Relaxed crystal structures

RbBiF4 (I41/amd), relaxed in r2SCAN:
{"group": "I4_1/amd", "origin": 2, "cell": {"a": 6.118, "c": 11.096}, "sites": [["Rb", "4a", 0, 0.75, 0.125], ["Bi", "4b", 0, 0.25, 0.375], ["F", "16f", 0.2975, 0, 0]]}

RbLu2F7 (P63/m), relaxed in r2SCAN:
{"group": "P6_3/m", "cell": {"a": 5.963, "c": 10.694}, "sites": [["Rb", "2a", 0, 0, 0.25], ["Lu", "4f", "1/3", "2/3", 0.0457], ["F", "2c", "1/3", "2/3", 0.25], ["F", "12i", 0.3843, 0.3369, 0.0857]]}

RbLu2F7 (P-31c), relaxed in r2SCAN:
{"group": "P-31c", "cell": {"a": 5.975, "c": 10.66}, "sites": [["Rb", "2a", 0, 0, 0.25], ["Lu", "4f", "1/3", "2/3", 0.0453], ["F", "2c", "1/3", "2/3", 0.25], ["F", "12i", 0.3844, 0.3374, 0.086]]}

RbLu2F7 (C2/c), relaxed in r2SCAN:
{"group": "C2/c", "cell": {"a": 5.76, "b": 11.081, "c": 9.881, "beta": 92.62}, "sites": [["Rb", "4e", 0, 0.0072, 0.25], ["Lu", "8f", -0.0005, 0.3399, 0.5365], ["F", "4e", 0, 0.6059, 0.25], ["F", "8f", 0.1606, 0.2267, 0.3867], ["F", "8f", 0.202, 0.1906, 0.8919], ["F", "8f", 0.2084, 0.49, 0.4688]]}

RbLuInF7 (P63), relaxed in r2SCAN:
{"group": "P6_3", "cell": {"a": 5.898, "c": 10.629}, "sites": [["Rb", "2a", 0, 0, 0.25], ["In", "2b", "1/3", "2/3", 0.0482], ["Lu", "2b", "1/3", "2/3", 0.4571], ["F", "2b", "1/3", "2/3", 0.2526], ["F", "6c", 0.3883, 0.3461, 0.0915], ["F", "6c", 0.3823, 0.3301, 0.4195]]}

RbBiF4 (I41md), relaxed in r2SCAN:
{"group": "I4_1md", "cell": {"a": 6.183, "c": 11.586}, "sites": [["Rb", "4a", 0, 0, 0], ["Bi", "4a", 0, 0, 0.4887], ["F", "16c", 0.2064, 0.2778, 0.6409]]}

RbLuInF7 (Cc), relaxed in r2SCAN:
{"group": "Cc", "cell": {"a": 5.701, "b": 10.945, "c": 9.801, "beta": 92.58}, "sites": [["Rb", "4a", 0, 0.0074, 0.25], ["In", "4a", 0.0013, 0.3411, 0.5375], ["Lu", "4a", 0.0009, 0.3385, 0.9637], ["F", "4a", -0.0002, 0.6032, 0.2495], ["F", "4a", 0.1605, 0.2313, 0.3862], ["F", "4a", 0.8338, 0.2282, 0.1164], ["F", "4a", 0.2082, 0.1891, 0.8919], ["F", "4a", 0.804, 0.1947, 0.6087], ["F", "4a", 0.2106, 0.4882, 0.4747], ["F", "4a", 0.7905, 0.4914, 0.031]]}

RbLaF4 (I41/amd), relaxed in PBEsol:
{"group": "I4_1/amd", "origin": 2, "cell": {"a": 6.128, "c": 11.345}, "sites": [["Rb", "4a", 0, 0.75, 0.125], ["La", "4b", 0, 0.25, 0.375], ["F", "16f", 0.2939, 0, 0]]}

RbLaF4 (P4/mmm), relaxed in PBEsol:
{"group": "P4/mmm", "cell": {"a": 4.069, "c": 6.498}, "sites": [["La", "1a", 0, 0, 0], ["Rb", "1d", 0.5, 0.5, 0.5], ["F", "4i", 0, 0.5, 0.2037]]}
